Relaxed structures from a DFT study of randomly placed interstitial C atoms in Al3Sc (Pm-3m); 2.9 per 100 lattice sites

They can include metastable forms, forms that only their symmetry keeps from distorting, and reference structures, such as a clean host or a free molecule. Many lattices were held, and may come from another functional. Learned potentials proposed many of the starting structures, and made any amorphous part.

A periodic cell (156 Al, 6 C and 52 Sc atoms), relaxed in PBEsol with the lattice free:
214
Lattice="0.0027 8.1662 -12.3305 0.0075 12.256 8.2249 16.319 0.0085 0.002" pbc="T T T"
Sc 16.314 8.189 -12.315
Sc 4.078 8.161 -12.135
Al 14.299 8.215 -10.256
Al 0.004 10.224 -10.263
Al 8.16 10.235 -10.254
Al 2.005 8.169 -10.223
Al 6.145 8.196 -10.21
Al 10.197 8.234 -10.231
Al 4.108 10.232 -10.212
Al 12.221 10.246 -10.246
Al 14.292 6.121 -8.259
Al 2.035 6.101 -8.228
Al 6.123 6.12 -8.216
Al 10.197 6.12 -8.222
Sc 0.005 8.166 -8.221
Sc 4.074 8.157 -8.232
Sc 8.169 8.189 -8.178
Sc 12.241 8.172 -8.234
Al 2.053 10.225 -8.217
Al 6.104 10.206 -8.168
Al 10.219 10.218 -8.154
Al 14.281 10.227 -8.231
Sc 0.008 12.264 -8.221
Sc 4.104 12.291 -8.199
Sc 12.224 12.266 -8.22
Al 6.112 14.342 -8.172
Al 10.223 14.319 -8.184
Al 14.273 14.304 -8.209
Sc 8.165 12.273 -8.091
Al 0.01 6.092 -6.219
Al 4.07 6.085 -6.183
Al 8.132 6.112 -6.186
Al 12.273 6.11 -6.219
Al 2.056 8.156 -6.21
Al 6.076 8.154 -6.182
Al 10.21 8.163 -6.152
Al 14.298 8.17 -6.237
Al 0.016 10.232 -6.215
Al 4.072 10.215 -6.17
Al 12.281 10.231 -6.183
Al 2.048 12.27 -6.174
Al 14.289 12.259 -6.17
Al 0.006 14.293 -6.162
Al 12.246 14.26 -6.171
Al 10.192 16.321 -6.167
Al 14.295 16.315 -6.168
Al 8.121 10.209 -6.139
Al 10.226 12.227 -6.131
Al 6.101 12.271 -6.122
Al 4.084 14.341 -6.15
Al 8.165 14.321 -6.112
Al 2.023 16.368 -6.145
Al 6.158 16.377 -6.141
Al 2.055 6.084 -4.157
Al 14.309 6.092 -4.156
Sc 16.318 8.168 -4.229
Al 2.057 10.22 -4.168
Sc 4.065 4.022 -4.128
Sc 0.009 4.093 -4.119
Sc 8.164 4.11 -4.122
Sc 12.249 4.112 -4.141
Al 6.067 6.087 -4.126
Al 10.213 6.137 -4.13
Sc 4.055 8.137 -4.133
Sc 8.044 8.165 -4.111
C 10.216 8.168 -4.115
Sc 12.39 8.168 -4.113
Al 6.069 10.223 -4.116
Al 10.216 10.199 -4.101
Al 14.311 10.247 -4.144
Sc 0.015 12.231 -4.13
Sc 8.167 12.225 -4.119
Sc 12.252 12.239 -4.095
Sc 4.07 12.278 -4.112
Al 10.192 14.237 -4.088
Al 14.304 14.248 -4.106
Al 2.037 14.306 -4.121
Al 6.134 14.315 -4.105
Sc 12.243 16.219 -4.097
Sc 8.203 16.35 -4.087
Sc 16.294 16.334 -4.1
Sc 4.09 16.378 -4.103
Al 2 18.366 -4.055
Al 10.217 18.395 -4.101
C 12.248 18.391 -4.101
Al 14.279 18.392 -4.106
Al 6.178 18.38 -4.05
Al 8.134 2.055 -2.091
Al 12.24 2.102 -2.089
Al 6.108 4.064 -2.088
Al 10.221 4.128 -2.091
Al 14.277 4.119 -2.055
Al 0.013 6.121 -2.055
Al 4.047 6.082 -2.064
Al 8.12 6.131 -2.085
C 0.024 8.154 -2.053
Al 2.042 8.151 -2.065
Al 6.056 8.158 -2.055
Al 10.231 8.176 -2.075
Al 0.015 10.194 -2.063
Al 4.045 10.193 -2.115
Al 2.031 12.228 -2.112
Al 6.15 12.255 -2.11
Al 4.088 14.331 -2.112
Al 8.175 14.284 -2.053
Al 16.32 14.27 -2.063
Al 2.036 16.331 -2.059
Al 12.247 18.385 -2.061
Al 4.078 2.042 -1.999
Al 0.023 2.09 -2.035
Al 2.045 4.085 -2.041
Al 12.304 6.107 -2.047
Al 14.323 8.17 -2.038
Al 8.137 10.22 -2.046
Al 12.297 10.238 -2.027
Al 10.204 12.218 -2.029
Al 14.284 12.226 -2.047
Al 12.244 14.241 -2.023
Al 6.138 16.344 -2.05
Al 10.201 16.305 -2.026
Al 14.295 16.298 -2.037
Al 4.087 18.345 -1.995
Al 8.202 18.41 -2.02
Al 16.295 18.382 -2.038
Sc 4.09 12.257 -0.186
Sc 8.161 4.106 -0.105
Al 10.229 6.146 -0.058
Al 6.131 10.182 -0.051
Al 2.025 14.297 -0.055
Al 6.15 14.31 -0.05
Sc 8.166 0.034 0.019
Sc 12.245 0.138 -0.005
Al 6.127 2.053 0.028
Al 10.186 2.078 -0.038
Al 14.307 2.108 0.006
Sc 0.009 4.124 0.025
Sc 4.102 4.076 0.026
Sc 12.22 4.088 0.006
Al 2.068 6.113 0.046
Al 6.092 6.149 -0.032
Al 14.263 6.121 0.049
Sc 8.168 8.145 -0.036
Sc 4.052 8.183 -0.004
Sc 12.268 8.184 -0.009
Al 2.041 10.206 -0.015
Al 10.203 10.219 -0.008
Sc 0.024 12.226 -0.004
Sc 8.151 12.246 -0.002
Sc 12.245 12.245 0.034
Al 10.203 14.286 0.011
Al 14.29 14.278 0.009
Sc 4.086 16.304 -0.004
Sc 8.177 16.343 -0.004
Sc 12.25 16.328 -0.022
Sc 16.321 16.322 -0.015
Al 2.027 2.077 0.063
Sc 16.322 8.169 0.122
Al 14.283 10.235 0.054
Al 6.123 8.175 2.048
Al 10.22 8.161 2.043
Al 4.087 10.214 2.015
Al 8.151 10.174 2.04
C 4.087 12.249 1.974
Al 6.122 12.248 2.005
Al 2.05 12.254 2.017
Al 4.088 14.284 2.003
Al 8.153 14.313 2.045
Al 2.029 16.302 2.036
Al 6.14 16.314 2.041
Al 14.292 16.328 2.037
Al 10.213 16.357 2.028
Al 2.066 4.105 2.081
Al 6.129 4.108 2.076
C 8.159 4.108 2.067
Al 10.19 4.108 2.066
Al 14.263 4.109 2.07
Al 8.163 6.14 2.055
Al 16.321 6.128 2.108
Al 4.106 6.176 2.076
Al 12.217 6.159 2.063
Al 2.051 8.198 2.098
Al 14.26 8.183 2.109
Al 0.025 10.219 2.1
Al 12.241 10.219 2.094
Al 10.186 12.256 2.065
Al 14.309 12.266 2.081
Al 0.023 14.301 2.051
Al 12.248 14.303 2.06
Al 2.054 6.154 4.129
Sc 4.09 8.227 4.134
Sc 8.172 8.158 4.111
Sc 12.236 8.189 4.146
Sc 16.317 8.179 4.122
Al 2.013 10.191 4.138
Al 6.164 10.179 4.116
Al 10.184 10.22 4.132
Sc 0.051 12.273 4.131
Sc 4.087 12.259 4.117
Sc 8.126 12.251 4.096
Sc 12.243 12.272 4.139
Al 2.015 14.333 4.119
Al 6.16 14.332 4.098
Al 10.2 14.326 4.093
Al 14.296 14.32 4.112
Al 14.302 10.231 4.155
Al 10.167 12.298 6.148
Al 4.086 10.227 6.223
Al 8.173 10.211 6.165
Al 12.241 10.224 6.188
Al 16.317 10.216 6.175
Al 2.048 12.262 6.231
Al 6.13 12.257 6.218
Al 14.321 12.31 6.158
C 4.089 12.262 6.262

A periodic cell (156 Al, 6 C and 52 Sc atoms), relaxed in PBEsol with the lattice free:
214
Lattice="-12.2949 -8.1612 -4.0911 -8.2027 4.0848 12.2829 -4.1011 12.2484 -8.1864" pbc="T T T"
Sc -16.27 4.073 -12.171
Al -14.284 4.081 -10.171
Al -12.28 6.122 -10.224
Al -14.333 2.038 -8.167
Sc -16.387 4.094 -8.194
Sc -12.287 4.081 -8.17
Al -14.339 6.147 -8.167
Al -10.239 6.125 -8.188
Sc -12.298 8.162 -8.18
Sc -8.189 8.175 -8.202
Al -6.157 10.211 -8.17
Al -14.361 -2.025 -8.149
Al -10.26 4.117 -6.159
Al -8.192 6.175 -6.164
Al -12.305 -2.048 -6.091
Al -14.339 0.005 -6.126
Al -10.264 -0.03 -6.128
Al -16.38 2.048 -6.135
Al -12.269 2.039 -6.135
Al -8.196 2.047 -6.127
Al -18.396 4.089 -6.134
Al -14.331 4.09 -6.13
Al -20.45 6.147 -6.126
Al -16.381 6.133 -6.131
Al -12.3 6.137 -6.132
Al -14.354 8.177 -6.117
Al -10.25 8.178 -6.149
Al -6.139 8.186 -6.126
Al -8.199 10.163 -6.123
Al -4.057 10.166 -6.086
Al -6.139 12.245 -6.131
Sc -12.301 -4.127 -4.094
Al -14.346 -2.062 -4.082
Al -10.267 -2.091 -4.064
Sc -8.194 -0.119 -4.077
Sc -16.384 0.006 -4.101
Sc -12.288 0.003 -4.067
Al -18.43 2.046 -4.095
Al -14.327 2.049 -4.093
Al -6.152 2.048 -4.107
Al -10.233 2.066 -4.063
C -8.192 2.051 -4.101
Sc -16.385 4.085 -4.089
Sc -12.276 4.095 -4.093
Sc -4.102 4.098 -4.101
Sc -8.207 4.22 -4.103
Al -18.441 6.126 -4.084
Al -14.349 6.127 -4.087
Al -10.274 6.189 -4.093
Al -6.122 6.164 -4.093
Sc -16.411 8.153 -4.08
Sc -12.313 8.187 -4.085
Sc -8.197 8.173 -4.081
Sc -4.084 8.159 -4.079
Al -14.394 10.166 -4.11
Al -10.254 10.213 -4.074
Al -6.111 10.17 -4.097
Sc -8.086 12.247 -4.094
Al -12.338 -2.06 -2.055
Al -18.42 0.005 -2.082
Al -14.386 0.002 -2.062
Al -8.177 2.068 -2.072
Al -20.505 6.109 -2.054
Al -16.415 10.196 -2.051
Al -12.254 -6.076 -1.989
Al -14.341 -4.09 -2.024
Al -10.241 -4.064 -2.048
Al -8.169 -2.097 -2.037
Al -16.398 -2.037 -2.044
Al -10.268 -0.023 -2.026
Al -6.116 -0.033 -2.046
Al -16.395 2.052 -2.043
Al -12.326 2.07 -2.049
Al -4.144 2.068 -2.04
Al -2.091 4.039 -2.023
Al -18.439 4.093 -2.05
Al -14.349 4.096 -2.044
Al -10.277 4.104 -2.043
Al -6.138 4.128 -2.033
Al -16.4 6.121 -2.036
Al -12.307 6.132 -2.043
Al -4.097 6.13 -2.042
Al -8.208 6.168 -2.022
Al -18.469 8.159 -2.038
Al -14.362 8.16 -2.037
Al -10.257 8.192 -2.031
Al -6.145 8.168 -2.036
Al -12.337 10.192 -2.032
Al -8.164 10.185 -2.031
Al -10.252 12.24 -2.049
Al -10.224 14.287 -0.071
Al -14.304 -6.079 -0.004
Sc -16.387 -4.093 0.007
Sc -12.287 -4.046 0.017
Al -14.387 -2.052 0.006
Al -6.143 -2.108 0.009
Al -10.247 -2.033 0.007
Sc -16.418 0.001 0.004
Sc -12.434 0.016 0.002
C -10.251 0.004 -0.004
Sc -8.076 -0.003 0.01
C -2.062 -0.003 0.036
Al -10.277 2.039 -0.032
Al -2.072 2.03 0.029
Al -18.429 2.066 -0.029
Al -14.403 2.075 0.01
Al -6.149 2.107 -0.01
Sc -20.485 4.06 -0.003
Sc -16.408 4.104 0.016
Sc -12.313 4.073 0.006
Sc -8.216 4.081 -0.027
Sc -4.101 4.081 0.008
Al -22.484 6.081 0.025
Al -18.455 6.117 0.012
Al -14.359 6.129 0.007
Al -10.264 6.112 0.003
Al -6.153 6.129 0
Sc -20.509 8.158 0.016
Sc -16.415 8.16 0.005
Sc -12.308 8.167 0
Sc -8.206 8.168 0.017
Al -18.449 10.194 0.002
Al -14.358 10.202 0.002
Al -10.254 10.203 -0.028
Sc -8.183 12.246 -0.032
Sc -12.31 12.27 -0.033
Sc -4.237 0.003 0.061
Al -16.42 -2.052 2.047
Al -8.208 -2.084 2.048
Al -18.464 0.018 2.048
Al -10.293 0.002 2.013
Al -8.21 2.089 2.027
Al -6.157 4.076 2.026
Al -12.312 6.134 2.042
Al -8.208 6.099 2.014
Al -14.355 8.173 2.047
Al -10.277 8.175 2.013
Al -16.397 10.204 2.047
Al -12.308 10.242 2.032
Al -8.2 10.234 2.001
Al -18.44 12.226 2.047
Al -14.357 12.288 2.022
Al -10.233 12.269 2.01
Al -12.271 14.294 2.014
Al -14.344 -4.075 2.055
Al -12.342 -2.06 2.068
Al -14.413 0.003 2.065
Al -6.162 0.012 2.109
Al -20.497 2.043 2.052
Al -16.429 2.061 2.055
Al -12.35 2.066 2.062
Al -4.104 2.085 2.065
Al -22.548 4.059 2.052
Al -18.437 4.069 2.07
Al -14.365 4.099 2.055
Al -10.265 4.07 2.053
Al -20.483 6.096 2.063
Al -16.405 6.134 2.081
Al -18.446 8.16 2.063
Sc -8.197 8.178 3.965
Sc -16.4 -4.08 4.092
Al -18.407 -2.037 4.083
Al -14.36 -2.043 4.102
Sc -16.418 0.004 4.097
Sc -12.311 -0.003 4.07
Sc -8.33 0 4.068
C -6.156 0.006 4.123
Al -14.365 2.044 4.094
Al -6.152 2.046 4.102
Al -18.435 2.055 4.131
Al -10.299 2.082 4.064
Sc -20.499 4.064 4.112
Sc -16.401 4.092 4.122
Sc -12.324 4.098 4.089
Sc -8.212 4.089 4.1
Al -18.459 6.124 4.127
Al -14.34 6.139 4.121
Al -10.281 6.119 4.052
Al -6.138 6.091 4.057
Sc -16.387 8.176 4.12
Sc -12.29 8.187 4.082
Al -14.339 10.243 4.084
Al -10.271 10.239 4.05
Sc -12.297 12.292 4.083
Sc -20.506 -0.018 4.212
Al -18.407 -4.089 6.122
Al -16.402 -2.032 6.149
Al -14.35 -0.011 6.138
Al -10.294 -0.008 6.131
Al -16.393 2.012 6.131
Al -12.308 2.036 6.135
Al -8.246 2.062 6.112
Al -14.332 4.054 6.134
Al -10.307 4.114 6.116
Al -6.115 4.081 6.113
Al -12.309 6.124 6.127
Al -8.209 6.161 6.099
Al -14.313 8.212 6.123
Al -10.253 8.176 6.131
C -8.212 8.181 6.135
Al -12.277 10.237 6.136
Al -20.465 -2.068 6.16
Al -18.41 -0.022 6.178
Sc -8.197 4.122 8.055
Al -18.384 -2.006 8.228
Sc -16.377 0.006 8.194
Sc -12.297 -0.024 8.179
Al -14.317 2.001 8.184
Al -10.276 2.026 8.167
Sc -12.296 4.082 8.212
Al -10.313 6.136 8.207
Al -12.299 2.012 10.221
C -8.142 4.07 10.215
Al -10.207 4.078 10.274

A periodic cell (156 Al, 6 C and 52 Sc atoms), relaxed in PBEsol with the lattice free:
214
Lattice="-4.092 12.2999 0.0018 0.0039 -0.001 -16.3049 -16.3981 -4.1098 0.0037" pbc="T T T"
Al -14.349 -2.062 -16.281
Sc -12.288 -0.015 -16.28
Sc -4.088 0.117 -16.301
Al -10.246 2.038 -16.296
Sc -12.295 4.082 -16.264
Sc -8.206 4.103 -16.287
Al -18.463 6.136 -16.279
Al -14.35 6.139 -16.283
Al -10.244 6.108 -16.267
Al -6.12 6.105 -16.292
Sc -8.175 8.072 -16.29
Sc -12.263 8.195 -16.289
Sc -4.113 8.194 -16.281
C -8.178 10.245 -16.283
Al -6.14 10.242 -16.281
Sc -4.107 12.287 -16.263
Al -16.392 -2.052 -14.257
Al -12.296 -2.057 -14.256
Al -8.167 -2.013 -14.277
Al -14.354 -0.016 -14.263
Al -10.236 -0.007 -14.26
Al -6.155 0.046 -14.262
Al -16.401 2.036 -14.28
Al -12.296 2 -14.272
Al -8.194 2.044 -14.258
Al -10.231 4.047 -14.262
Al -18.44 4.086 -14.256
Al -14.364 4.058 -14.276
Al -2.04 4.112 -14.28
Al -16.372 6.14 -14.272
Al -12.296 6.14 -14.252
Al -4.09 6.142 -14.258
Al -14.349 8.229 -14.292
Al -10.238 8.198 -14.257
Al -8.187 10.252 -14.257
Al -2.026 0.036 -14.234
Al -4.095 2.094 -14.241
Al -6.146 4.096 -14.249
Al -8.211 6.104 -14.24
Al -18.433 8.19 -14.247
Al -6.125 8.157 -14.23
Al -4.102 10.241 -14.234
Al -14.345 -2.058 -12.224
Al -10.265 -2.012 -12.226
Sc -16.411 -0.008 -12.221
Sc -12.309 -0.002 -12.225
Sc -8.177 -0.01 -12.218
Sc -4.095 0.014 -12.241
Al -18.439 2.042 -12.219
Al -14.369 2 -12.221
Al -10.225 2.001 -12.222
Al -6.141 2.061 -12.217
Al -2.043 2.055 -12.219
Sc -12.299 3.969 -12.223
Sc -16.373 4.079 -12.223
Sc -8.216 4.084 -12.211
Sc -4.085 4.107 -12.211
Al -18.411 6.138 -12.222
Al -14.334 6.137 -12.226
C -12.299 6.144 -12.222
Al -10.26 6.139 -12.222
Al -6.158 6.138 -12.216
Sc -20.474 8.188 -12.218
Sc -16.361 8.196 -12.225
Sc -8.208 8.194 -12.24
Sc -4.082 8.193 -12.218
Sc -12.301 8.318 -12.217
Al -6.128 10.25 -12.244
Al -10.23 10.282 -12.244
Al -16.396 -2.058 -10.187
Al -12.302 -2.058 -10.195
Al -8.194 -2.015 -10.16
Al -14.357 -0.017 -10.184
Al -10.246 -0.007 -10.188
Al -6.139 0.007 -10.173
Al -2.046 -0.001 -10.205
Al -16.4 2.033 -10.162
Al -12.301 2.003 -10.174
Al -8.192 2.041 -10.185
Al -4.096 2.051 -10.184
Al -18.433 4.085 -10.186
Al -14.362 4.058 -10.17
Al -10.229 4.06 -10.179
Al -6.148 4.096 -10.188
Al -2.044 4.102 -10.162
Al -16.367 6.14 -10.176
Al -12.295 6.148 -10.192
Al -8.212 6.146 -10.188
Al -4.094 6.146 -10.185
Al -18.427 8.188 -10.198
Al -14.355 8.23 -10.156
Al -10.221 8.234 -10.18
Al -6.144 8.197 -10.206
Al -4.085 10.243 -10.205
Al -8.184 10.253 -10.214
Al -14.351 -2.065 -8.168
Sc -12.297 -0.013 -8.172
Sc -4.087 -0.015 -8.15
Al -10.253 2.042 -8.157
Sc -12.288 4.095 -8.187
Sc -8.201 4.098 -8.169
Al -18.443 6.137 -8.166
Al -14.35 6.142 -8.165
Al -6.147 6.148 -8.162
Al -10.221 6.154 -8.181
Sc -12.284 8.197 -8.16
Sc -8.178 8.202 -8.171
Sc -4.096 8.198 -8.173
Al -6.131 10.244 -8.167
Sc -4.091 12.285 -8.191
Al -10.251 -2.041 -8.135
Sc -16.394 -0.007 -8.117
Sc -8.202 0.004 -8.136
Al -14.329 2.042 -8.135
Al -2.043 2.031 -8.148
Al -6.15 2.055 -8.14
Sc -16.393 4.09 -8.138
Sc -4.1 4.101 -8.143
Al -2.056 6.158 -8.106
Sc -16.395 8.195 -8.147
Al -10.232 10.24 -8.138
Al -16.365 -2.11 -6.165
Al -8.198 -2.054 -6.155
Al -14.296 -0.033 -6.156
Al -10.296 -0.02 -6.151
Al -2.01 -0.001 -6.158
Al -4.103 2.035 -6.158
Al -6.191 4.081 -6.161
Al -14.309 4.159 -6.153
Al -12.25 6.144 -6.163
Al -16.424 6.157 -6.161
Al -10.191 8.216 -6.156
Al -12.331 -2.052 -6.142
Al -6.149 -0.01 -6.118
Al -16.355 2.072 -6.108
Al -12.317 2.053 -6.137
Al -8.254 2.055 -6.145
Al -18.462 4.101 -6.135
Al -10.253 4.098 -6.132
Al -2.063 4.074 -6.117
Al -8.194 6.147 -6.124
Al -4.12 6.154 -6.145
Al -18.476 8.179 -6.148
Al -14.34 8.197 -6.113
Al -6.134 8.193 -6.121
Al -8.138 10.233 -6.125
Al -4.095 10.237 -6.13
Sc -16.393 -4.093 -4.079
Al -14.323 -2.096 -4.072
Al -10.288 -2.081 -4.076
Sc -16.273 -0.097 -4.076
Sc -12.32 -0.022 -4.074
Sc -8.334 -0.034 -4.079
C -6.157 -0.006 -4.089
Sc -3.983 0.019 -4.06
Al -18.391 2.005 -4.077
Al -10.317 2.05 -4.076
Al -6.192 2.016 -4.09
Al -2.033 2.047 -4.085
C -16.334 2.082 -4.076
Al -14.308 2.102 -4.076
Sc -12.301 4.141 -4.077
Sc -8.208 4.061 -4.09
Sc -4.23 4.059 -4.093
C -2.054 4.068 -4.083
Sc -16.364 4.256 -4.072
Al -18.508 6.126 -4.071
Al -10.198 6.142 -4.083
Al -6.177 6.142 -4.084
Al -14.316 6.191 -4.073
Sc -16.506 8.137 -4.069
Sc -4.073 8.145 -4.082
C -14.333 8.207 -4.07
Sc -12.162 8.219 -4.087
Sc -8.186 8.221 -4.057
Al -6.082 10.236 -4.06
Al -10.219 10.274 -4.051
Al -6.164 0.031 -2.055
Al -8.195 6.103 -2.056
Al -16.359 -2.102 -1.984
Al -12.328 -2.051 -2.003
Al -14.295 -0.031 -1.991
Al -10.291 -0.019 -1.999
Al -1.992 0.038 -2.01
Al -16.361 2.076 -2.042
Al -12.318 2.051 -2.014
Al -8.252 2.058 -2.016
Al -4.115 2.079 -2.024
Al -18.47 4.101 -2.01
Al -10.258 4.089 -2.027
Al -6.19 4.083 -2.007
Al -2.06 4.087 -2.047
Al -14.313 4.16 -1.995
Al -12.257 6.138 -1.989
Al -16.431 6.159 -1.981
Al -4.111 6.151 -2.016
Al -18.484 8.18 -1.993
Al -14.338 8.196 -2.028
Al -10.22 8.168 -2.01
Al -6.118 8.159 -2.047
Al -12.275 10.243 -2.008
Al -8.143 10.235 -2.006
Al -4.113 10.237 -2.036
Al -10.23 -2.04 -0.009
Sc -16.389 0.007 -0.028
Sc -8.182 0.007 -0.017
Al -14.331 2.042 -0.01
Al -6.17 2.099 -0.004
Al -2.02 2.076 -0.006
Sc -16.401 4.092 -0.005
Sc -4.09 4.095 -0.008
Al -2.062 6.165 -0.038
Sc -16.398 8.197 0.006
Al -10.218 10.239 -0.011
